Relaxed structures from a DFT study of these cases:
- solid Hf(thd)3(NO3); molecular crystal, 2 formula units per primitive cell, an ordered model of a disordered crystal
- gaseous Hf(thd)3(NO3); 2 formula units per primitive cell, an ordered model of a disordered crystal

They can include metastable forms, forms that only their symmetry keeps from distorting, and reference structures, such as a clean host or a free molecule. Many lattices were held, and may come from another functional.

The crystal (HfC33H57NO9), relaxed in rev-vdW-DF2 with the lattice free:
{"group": "P-1", "cell": {"a": 9.816, "b": 10.618, "c": 18.642, "alpha": 80.26, "beta": 76.59, "gamma": 89.62}, "sites": [["C", "2i", 0.0023, 0.2779, 0.4346], ["C", "2i", 0.0081, 0.6388, 0.1008], ["C", "2i", 0.0515, 0.8476, 0.0078], ["C", "2i", 0.0622, 0.8592, 0.7758], ["C", "2i", 0.0693, 0.1175, 0.181], ["C", "2i", 0.1035, 0.64, 0.5809], ["C", "2i", 0.1078, 0.7168, 0.0325], ["C", "2i", 0.1096, 0.2439, 0.3776], ["C", "2i", 0.1239, 0.0979, 0.7475], ["C", "2i", 0.1293, 0.6394, 0.9678], ["C", "2i", 0.1335, 0.3337, 0.8762], ["C", "2i", 0.1735, 0.2151, 0.1504], ["C", "2i", 0.1757, 0.9635, 0.7405], ["C", "2i", 0.1935, 0.6398, 0.4406], ["C", "2i", 0.2121, 0.1059, 0.4778], ["C", "2i", 0.2186, 0.0379, 0.355], ["C", "2i", 0.2228, 0.6062, 0.5188], ["C", "2i", 0.2248, 0.9533, 0.6569], ["C", "2i", 0.2255, 0.1538, 0.3942], ["C", "2i", 0.226, 0.4132, 0.8172], ["C", "2i", 0.2476, 0.462, 0.5356], ["C", "2i", 0.2486, 0.7347, 0.0532], ["C", "2i", 0.2993, 0.935, 0.7781], ["C", "2i", 0.3143, 0.1933, 0.0989], ["C", "2i", 0.3144, 0.0731, 0.0636], ["C", "2i", 0.3532, 0.3125, 0.0375], ["C", "2i", 0.3547, 0.6825, 0.5212], ["C", "2i", 0.3667, 0.2281, 0.3606], ["C", "2i", 0.3842, 0.3949, 0.7994], ["C", "2i", 0.4233, 0.1796, 0.1472], ["C", "2i", 0.4258, 0.2624, 0.8331], ["C", "2i", 0.4413, 0.4169, 0.7138], ["C", "2i", 0.4469, 0.4999, 0.8317], ["H", "2i", 0.0012, 0.2395, 0.4926], ["H", "2i", 0.0269, 0.903, 0.0539], ["H", "2i", 0.0307, 0.6269, 0.9507], ["H", "2i", 0.0336, 0.1197, 0.7224], ["H", "2i", 0.0429, 0.1608, 0.0137], ["H", "2i", 0.0908, 0.0215, 0.1695], ["H", "2i", 0.0937, 0.1128, 0.8062], ["H", "2i", 0.097, 0.5907, 0.4373], ["H", "2i", 0.1134, 0.0502, 0.5038], ["H", "2i", 0.1203, 0.9808, 0.3801], ["H", "2i", 0.1312, 0.903, 0.9618], ["H", "2i", 0.1374, 0.9687, 0.6288], ["H", "2i", 0.1552, 0.4057, 0.5332], ["H", "2i", 0.1688, 0.5442, 0.9846], ["H", "2i", 0.1748, 0.2519, 0.9067], ["H", "2i", 0.1846, 0.7433, 0.4231], ["H", "2i", 0.2063, 0.69, 0.9187], ["H", "2i", 0.2079, 0.1695, 0.7181], ["H", "2i", 0.2179, 0.1846, 0.5087], ["H", "2i", 0.2237, 0.0684, 0.2952], ["H", "2i", 0.2336, 0.0738, 0.0312], ["H", "2i", 0.2347, 0.7823, 0.1024], ["H", "2i", 0.2665, 0.8586, 0.6499], ["H", "2i", 0.2687, 0.4343, 0.5914], ["H", "2i", 0.2699, 0.9458, 0.8375], ["H", "2i", 0.2738, 0.3283, 0.0039], ["H", "2i", 0.2809, 0.6087, 0.3994], ["H", "2i", 0.2961, 0.6422, 0.0663], ["H", "2i", 0.2981, 0.9855, 0.1061], ["H", "2i", 0.2988, 0.0422, 0.485], ["H", "2i", 0.3068, 0.9752, 0.3612], ["H", "2i", 0.3073, 0.0273, 0.6292], ["H", "2i", 0.321, 0.7949, 0.006], ["H", "2i", 0.3344, 0.837, 0.7748], ["H", "2i", 0.3376, 0.4378, 0.4931], ["H", "2i", 0.3397, 0.7863, 0.5095], ["H", "2i", 0.3605, 0.3985, 0.0622], ["H", "2i", 0.3739, 0.3106, 0.3886], ["H", "2i", 0.3756, 0.1859, 0.814], ["H", "2i", 0.3788, 0.2642, 0.3006], ["H", "2i", 0.3791, 0.6586, 0.5766], ["H", "2i", 0.388, 0.0024, 0.7496], ["H", "2i", 0.3981, 0.2454, 0.8947], ["H", "2i", 0.4014, 0.3416, 0.6891], ["H", "2i", 0.4026, 0.0918, 0.1896], ["H", "2i", 0.4076, 0.4882, 0.8929], ["H", "2i", 0.4103, 0.51, 0.6877], ["H", "2i", 0.4171, 0.067, 0.025], ["H", "2i", 0.4178, 0.5948, 0.8066], ["H", "2i", 0.4224, 0.2623, 0.1757], ["H", "2i", 0.4381, 0.5048, 0.1814], ["H", "2i", 0.4436, 0.5858, 0.2986], ["H", "2i", 0.4449, 0.6591, 0.4785], ["H", "2i", 0.4538, 0.1651, 0.3682], ["H", "2i", 0.4549, 0.3001, 0.9999], ["H", "2i", 0.4598, 0.7453, 0.1853], ["H", "2i", 0.4712, 0.8256, 0.8888], ["Hf", "2i", 0.0097, 0.4197, 0.2403], ["N", "2i", 0.1415, 0.6353, 0.261], ["O", "2i", 0.0083, 0.6287, 0.2681], ["O", "2i", 0.0644, 0.5434, 0.1343], ["O", "2i", 0.0991, 0.7461, 0.7631], ["O", "2i", 0.1103, 0.5902, 0.6479], ["O", "2i", 0.1188, 0.2862, 0.3079], ["O", "2i", 0.1596, 0.3288, 0.1648], ["O", "2i", 0.1857, 0.5109, 0.7772], ["O", "2i", 0.2031, 0.5287, 0.2505], ["O", "2i", 0.2059, 0.7326, 0.2636]]}

A free molecule (33 C, 57 H, 1 Hf, 1 N and 9 O atoms), relaxed in rev-vdW-DF2:
101
pbc="F F F"
H -1.902 0.681 3.612
H -2.309 -0.726 -4.428
H 4.212 -0.511 1.652
H -2.969 4.06 3.966
H -1.757 2.829 4.383
H -3.399 2.338 3.872
H -3.76 4.368 1.597
H -4.124 2.629 1.423
H -3.017 3.425 0.27
H -0.679 4.15 1.004
H -0.187 3.967 2.709
H -1.46 5.138 2.277
H 0.314 -3.41 3.64
H 0.992 -1.762 3.51
H 0.644 -2.696 2.031
H -1.755 -3.137 1.314
H -3.116 -2.559 2.314
H -2.074 -3.879 2.911
H -2.65 -1.261 4.474
H -0.965 -0.919 4.965
H -1.595 -2.581 5.025
H -1.92 3.899 -4.613
H -0.638 2.659 -4.684
H -1.052 3.422 -3.125
H -4.125 3.408 -3.44
H -4.435 1.797 -2.735
H -3.246 2.888 -1.971
H -3.58 2.368 -5.669
H -2.35 1.094 -5.821
H -3.91 0.748 -5.018
H 0.296 -4.379 -3.872
H 0.893 -3.146 -2.72
H 0.588 -2.703 -4.42
H -1.644 -4.906 -2.324
H -2.729 -3.609 -1.753
H -1.049 -3.685 -1.159
H -1.793 -2.657 -5.314
H -3.178 -2.937 -4.218
H -2.113 -4.285 -4.682
H 2.044 3.404 1.716
H 3.772 3.179 1.356
H 3.278 3.839 2.94
H 4.585 2.032 4.112
H 5.106 1.36 2.551
H 4.311 0.311 3.762
H 0.896 1.897 3.48
H 2.16 2.365 4.659
H 1.844 0.642 4.319
H 4.59 -1.201 -2.044
H 3.032 -1.964 -2.442
H 4.51 -2.966 -2.297
H 3.364 -4.457 -0.626
H 1.864 -3.482 -0.677
H 2.678 -3.791 0.881
H 5.568 -3.341 -0.047
H 4.871 -2.656 1.437
H 5.666 -1.59 0.241
O 2.121 2.614 -3.147
O -1.129 1.722 0.559
O -0.682 -0.866 0.942
O -1.339 1.211 -1.914
O -0.6 -1.303 -1.642
O 1.334 1.052 1.116
O 1.759 -0.952 -0.537
O 1.24 0.656 -2.589
O 1.115 2.311 -1.193
C -1.529 0.594 2.598
C -1.821 -0.48 -3.492
C 3.261 -0.314 1.169
C -1.556 1.73 1.768
C -1.112 -0.662 2.141
C -1.858 0.844 -3.033
C -1.219 -1.507 -2.751
C 2.478 0.763 1.618
C 2.858 -1.132 0.107
C -2.588 3.062 3.698
C -3.334 3.39 1.321
C -1.044 4.146 2.041
C 0.293 -2.48 3.05
C -2.081 -2.935 2.344
C -1.617 -1.642 4.45
C -1.467 3.053 -4.073
C -3.655 2.55 -2.933
C -3.124 1.507 -5.156
C 0.23 -3.319 -3.579
C -1.69 -3.844 -2.037
C -2.133 -3.214 -4.426
C 3.011 3.118 2.15
C 4.316 1.318 3.317
C 1.893 1.647 3.867
C 3.97 -2.098 -1.887
C 2.844 -3.589 -0.19
C 5.023 -2.475 0.361
C -2.133 3.071 2.235
C -1.143 -1.914 3.019
C -2.536 1.969 -3.819
C -1.228 -2.966 -3.215
C 2.946 1.695 2.743
C 3.694 -2.317 -0.385
N 1.526 1.896 -2.36
Hf 0.106 0.387 -0.561

A free molecule (33 C, 57 H, 1 Hf, 1 N and 9 O atoms), relaxed in rev-vdW-DF2:
101
pbc="F F F"
H -1.639 0.819 3.704
H -2.647 -0.88 -4.2
H 4.322 -0.489 1.362
H -1.225 5.222 2.247
H -0.517 4.193 0.964
H 0.039 4.032 2.653
H -2.701 4.204 4.011
H -1.486 2.97 4.409
H -3.152 2.485 3.972
H -3.969 2.753 1.54
H -2.891 3.512 0.336
H -3.568 4.487 1.675
H 0.567 -3.275 3.725
H 1.238 -1.634 3.504
H 0.8 -2.612 2.078
H -1.638 -3.075 1.526
H -2.936 -2.457 2.585
H -1.862 -3.76 3.164
H -2.337 -1.092 4.671
H -0.625 -0.739 5.047
H -1.252 -2.396 5.199
H -4.035 2.164 -5.438
H -4.285 0.554 -4.728
H -2.793 0.909 -5.647
H -2.351 3.759 -4.532
H -1.362 3.333 -3.104
H -1.046 2.549 -4.675
H -4.669 1.633 -2.44
H -3.456 2.764 -1.778
H -4.447 3.238 -3.19
H 0.035 -4.473 -3.793
H 0.726 -3.196 -2.746
H 0.23 -2.808 -4.414
H -1.714 -4.99 -2.029
H -2.762 -3.698 -1.382
H -1.027 -3.721 -0.968
H -2.231 -2.842 -5.049
H -3.486 -3.1 -3.802
H -2.455 -4.45 -4.333
H 2.181 3.454 1.461
H 3.88 3.219 0.984
H 3.5 3.916 2.583
H 4.894 2.138 3.692
H 5.296 1.422 2.116
H 4.594 0.409 3.413
H 1.165 1.981 3.34
H 2.509 2.49 4.41
H 2.181 0.756 4.143
H 4.343 -3.059 -2.521
H 4.466 -1.289 -2.321
H 2.875 -2.036 -2.606
H 3.277 -4.487 -0.745
H 1.791 -3.488 -0.737
H 2.689 -3.77 0.78
H 5.526 -3.396 -0.325
H 4.929 -2.655 1.176
H 5.671 -1.639 -0.095
O 1.845 2.525 -3.414
O -1.06 1.762 0.577
O -0.596 -0.816 1.012
O -1.484 1.147 -1.844
O -0.703 -1.351 -1.552
O 1.436 1.099 0.96
O 1.729 -0.959 -0.651
O 1.037 0.581 -2.714
O 1.019 2.282 -1.369
C -1.332 0.699 2.671
C -2.084 -0.599 -3.318
C 3.345 -0.293 0.935
C -1.408 1.809 1.81
C -0.947 -0.572 2.23
C -2.094 0.739 -2.901
C -1.411 -1.596 -2.597
C 2.607 0.81 1.396
C 2.865 -1.137 -0.074
C -0.839 4.216 2.015
C -2.34 3.197 3.751
C -3.17 3.498 1.399
C 0.512 -2.364 3.109
C -1.902 -2.836 2.566
C -1.308 -1.477 4.596
C -3.527 1.324 -4.939
C -1.837 2.935 -4.012
C -3.922 2.401 -2.704
C -0.022 -3.406 -3.523
C -1.754 -3.92 -1.768
C -2.464 -3.371 -4.113
C 3.177 3.178 1.832
C 4.566 1.404 2.94
C 2.19 1.748 3.66
C 3.842 -2.171 -2.103
C 2.795 -3.6 -0.304
C 5.02 -2.509 0.088
C -1.942 3.169 2.272
C -0.923 -1.795 3.148
C -2.854 1.83 -3.658
C -1.44 -3.07 -3.013
C 3.157 1.769 2.46
C 3.653 -2.347 -0.583
N 1.33 1.83 -2.553
Hf 0.078 0.38 -0.589
